Relaxed surfaces of YPt2Al (P63/mmc)

Miller indices refer to the conventional cell with roughly a = 4.4 Å, c = 8.7 Å. A slab's termination, or an adsorbate's site, needn't be the most stable one. Unless it was free, the lattice is the bulk crystal's, which may come from another functional.

A (0001) slab (4 Al, 8 Pt and 4 Y atoms), relaxed in r2SCAN with the first 8 atoms held:
16
Lattice="4.3123 0 0 -2.1562 3.7346 0 0 0 32.2534" pbc="T T F"
Y 2.156 1.245 12.278
Pt 0 2.49 13.836
Al 0 0 14.592
Pt 2.156 1.245 15.347
Y 0 2.49 16.906
Pt 2.156 1.245 18.464
Al 0 0 19.22
Pt 0 2.49 19.975
Y 0 2.49 7.81
Pt 2.156 1.245 9.131
Al 0 0 9.965
Pt 0 2.49 10.706
Y 2.156 1.245 21.546
Pt 0 2.49 23.071
Al 0 0 23.902
Pt 2.156 1.245 24.392

A (10-13) slab (20 Al, 40 Pt and 20 Y atoms), relaxed in r2SCAN:
80
Lattice="8.6247 0 0 2.1562 14.5326 0 0 0 27.1929" pbc="T T F"
Al 8.624 2.911 7.886
Y 2.137 5.439 8.725
Y 6.488 5.441 8.724
Pt 8.625 0.577 8.783
Pt 4.313 0.759 8.834
Al 2.16 8.779 8.813
Al 6.464 8.781 8.821
Pt 4.321 10.164 8.852
Pt 8.615 10.168 8.854
Pt 4.311 7.356 9.042
Y 2.157 12.159 9.045
Y 6.467 12.212 9.047
Pt 2.119 2.527 9.051
Pt 6.505 2.527 9.051
Pt 8.624 7.374 9.059
Al 2.162 0.052 9.96
Al 6.464 0.051 9.959
Y 4.313 2.536 11.048
Y 8.624 2.5 11.032
Pt 2.157 7.318 11.001
Pt 6.467 7.32 11.001
Pt 4.317 12.208 10.956
Pt 8.62 12.206 10.954
Al 4.313 5.912 11.186
Al 8.624 5.907 11.197
Pt 2.157 4.487 11.435
Pt 6.468 4.488 11.436
Pt 2.156 14.103 11.414
Pt 6.469 14.097 11.41
Y 4.311 9.272 11.455
Y 8.625 9.27 11.455
Al 2.155 11.747 12.403
Al 6.47 11.746 12.399
Pt 4.312 4.476 13.389
Pt 8.624 4.457 13.381
Y 4.321 14.146 13.387
Y 8.618 14.146 13.388
Pt 2.157 9.333 13.462
Pt 6.468 9.335 13.459
Al 2.156 3.016 13.596
Al 6.469 3.016 13.596
Pt 4.312 11.231 13.731
Pt 8.626 11.229 13.734
Pt 4.313 1.575 13.812
Pt 8.625 1.556 13.804
Y 2.147 6.418 13.806
Y 6.476 6.419 13.805
Al 4.314 8.818 14.79
Al 8.623 8.819 14.794
Y 2.157 11.292 15.738
Y 6.469 11.294 15.738
Pt 2.156 1.545 15.757
Pt 6.469 1.544 15.757
Pt 4.313 6.462 15.779
Pt 8.624 6.467 15.783
Al 4.313 0.125 15.996
Al 8.624 0.12 16.007
Y 8.624 3.496 16.145
Y 4.313 3.532 16.161
Pt 2.152 8.357 16.237
Pt 6.474 8.358 16.239
Pt 4.312 13.246 16.192
Pt 8.627 13.244 16.192
Al 2.15 5.98 17.232
Al 6.473 5.981 17.234
Pt 2.193 3.505 18.142
Pt 6.432 3.505 18.142
Y 4.311 8.406 18.148
Y 8.626 8.352 18.146
Pt 6.469 13.19 18.134
Pt 2.157 13.209 18.151
Pt 2.148 10.4 18.341
Pt 6.479 10.397 18.339
Pt 8.624 5.273 18.359
Pt 4.312 5.455 18.41
Al 4.309 11.786 18.38
Al 8.629 11.784 18.372
Y 2.175 0.593 18.468
Y 6.449 0.591 18.469
Al 4.313 3.121 19.307

A (10-16) slab (16 Al, 32 Pt and 16 Y atoms), relaxed in r2SCAN:
64
Lattice="4.3123 0 0 0 24.244 0 0 0 25.785" pbc="T T F"
Pt 2.156 9.094 7.846
Y 2.156 17.236 7.844
Pt 2.156 0.81 7.912
Al 0 10.406 7.954
Al 2.156 22.601 8.024
Y 2.156 3.802 8.315
Pt 2.156 20.062 8.318
Pt 2.156 11.787 8.364
Y 0 13.617 9.05
Pt 0 21.725 8.97
Pt 0 5.49 9.118
Al 2.156 6.943 9.187
Al 0 19.109 9.267
Pt 0 8.271 9.456
Pt 0 16.517 9.467
Y 0 0.363 9.57
Y 2.156 10.042 10.55
Pt 2.156 18.229 10.532
Pt 2.156 2.161 10.617
Al 2.156 15.653 10.721
Al 0 3.576 10.789
Pt 2.156 5.026 11.019
Pt 2.156 13.054 10.953
Y 2.156 21.164 11.007
Pt 0 14.776 11.834
Y 0 6.753 11.971
Pt 0 22.91 11.975
Al 0 12.191 12.113
Al 2.156 0.087 12.215
Pt 0 1.532 12.411
Y 0 17.662 12.401
Pt 0 9.618 12.498
Pt 2.156 11.338 13.287
Y 2.156 3.295 13.384
Pt 2.156 19.424 13.374
Al 0 20.869 13.57
Al 2.156 8.765 13.672
Y 2.156 14.203 13.814
Pt 2.156 22.291 13.81
Pt 2.156 6.18 13.951
Pt 0 7.902 14.832
Pt 0 15.93 14.766
Y 0 24.036 14.778
Al 2.156 17.38 14.996
Al 0 5.303 15.064
Y 0 10.914 15.235
Pt 0 18.795 15.168
Pt 0 2.727 15.253
Y 2.156 20.593 16.215
Pt 2.156 4.439 16.318
Pt 2.156 12.685 16.329
Al 2.156 1.848 16.518
Al 0 14.013 16.598
Y 2.156 7.34 16.735
Pt 2.156 15.467 16.667
Pt 2.156 23.475 16.815
Pt 0 9.169 17.421
Pt 0 0.895 17.467
Y 0 17.154 17.47
Al 2.156 10.55 17.831
Al 0 22.6 17.761
Y 0 3.72 17.941
Pt 0 11.862 17.939
Pt 0 20.146 17.873
